Relaxed point defects in GaTi3N2 (P63/mmc)

Each is one defect in a periodic cell, named by the atoms that it adds and removes. Nearby atoms may have rearranged, and its site needn't be the most stable one. Unless it was free, the lattice is the bulk crystal's, which may come from another functional.

One interstitial Cl atom (ClGa18N36Ti54), relaxed in r2SCAN with the lattice free:
109
Lattice="4.5213 7.8312 0 4.5213 -7.8312 0 0 0 -18.1653" pbc="T T T"
Ti 4.532 -2.608 -18.143
Ti 7.527 -2.608 -18.143
Ti 3.019 -0.005 -18.134
Ti 6.03 -0.014 -18.143
Ti 1.508 2.612 -18.134
Ti 4.524 2.608 -18.14
Ti 7.535 2.608 -18.14
Ti 6.03 5.216 -18.14
Ti 4.519 7.826 -18.134
N 4.525 -4.351 -16.9
N 3.019 -1.742 -16.9
N 6.03 -1.743 -16.903
N 1.508 0.867 -16.899
N 4.524 0.864 -16.9
N 7.536 0.864 -16.9
N 3.013 3.48 -16.9
N 6.03 3.478 -16.894
N 4.519 6.089 -16.9
Ti 4.523 -6.094 -15.786
Ti 3.017 -3.483 -15.787
Ti 6.03 -3.483 -15.783
Ti 1.508 -0.872 -15.786
Ti 4.523 -0.873 -15.783
Ti 7.536 -0.873 -15.783
Ti 3.015 1.737 -15.786
Ti 6.03 1.736 -15.787
Ti 4.521 4.348 -15.787
Ga 4.524 -2.612 -13.628
Ga 0.002 -0.002 -13.628
Ga 3.014 -0.002 -13.628
Ga 6.03 -0.005 -13.628
Ga 1.508 2.606 -13.628
Ga 4.524 2.608 -13.628
Ga 7.535 2.608 -13.628
Ga 3.014 5.219 -13.628
Ga 6.03 5.216 -13.628
Ti 4.523 -6.094 -11.471
Ti 3.017 -3.483 -11.47
Ti 6.03 -3.483 -11.474
Ti 1.508 -0.872 -11.471
Ti 4.523 -0.873 -11.474
Ti 7.536 -0.873 -11.474
Ti 3.015 1.737 -11.471
Ti 6.03 1.736 -11.47
Ti 4.521 4.348 -11.47
N 4.525 -4.351 -10.356
N 3.019 -1.742 -10.356
N 6.03 -1.743 -10.354
N 1.508 0.867 -10.357
N 4.524 0.864 -10.356
N 7.536 0.864 -10.356
N 3.013 3.48 -10.356
N 6.03 3.478 -10.362
N 4.519 6.089 -10.356
Ti 4.532 -2.608 -9.113
Ti 7.527 -2.608 -9.113
Ti 3.019 -0.005 -9.123
Ti 6.03 -0.014 -9.113
Ti 1.508 2.612 -9.123
Ti 4.524 2.608 -9.116
Ti 7.535 2.608 -9.116
Ti 6.03 5.216 -9.116
Ti 4.519 7.826 -9.123
N 4.523 -6.094 -7.876
N 3.014 -3.484 -7.882
N 6.03 -3.471 -7.874
N 1.508 -0.872 -7.876
N 4.533 -0.879 -7.874
N 7.526 -0.879 -7.874
N 3.015 1.737 -7.876
N 6.03 1.739 -7.882
N 4.524 4.347 -7.882
Ti 4.513 -4.342 -6.77
Ti 3.02 -1.757 -6.77
Ti 1.508 0.867 -6.8
Ti 4.537 0.87 -6.77
Ti 7.522 0.87 -6.77
Ti 3.025 3.489 -6.77
Ti 4.518 6.074 -6.77
Ti 6.03 -1.743 -6.658
Ti 6.03 3.478 -6.735
Ga 3.017 -5.225 -4.546
Ga 6.03 -4.579 -4.546
Ga 4.369 -2.702 -4.546
Ga 1.508 -2.612 -4.546
Ga 3.574 -0.325 -4.546
Ga 8.485 -0.325 -4.546
Ga 6.03 0.175 -4.546
Cl 1.508 0.867 -4.546
Ga 4.521 2.607 -4.546
Ga 3.169 5.129 -4.546
Ti 6.03 -1.743 -2.433
Ti 6.03 3.478 -2.357
Ti 4.513 -4.342 -2.321
Ti 3.02 -1.757 -2.321
Ti 1.508 0.867 -2.291
Ti 4.537 0.87 -2.321
Ti 7.522 0.87 -2.321
Ti 3.025 3.489 -2.321
Ti 4.518 6.074 -2.321
N 4.523 -6.094 -1.215
N 3.014 -3.484 -1.209
N 6.03 -3.471 -1.217
N 1.508 -0.872 -1.215
N 4.533 -0.879 -1.217
N 7.526 -0.879 -1.217
N 3.015 1.737 -1.215
N 6.03 1.739 -1.209
N 4.524 4.347 -1.209
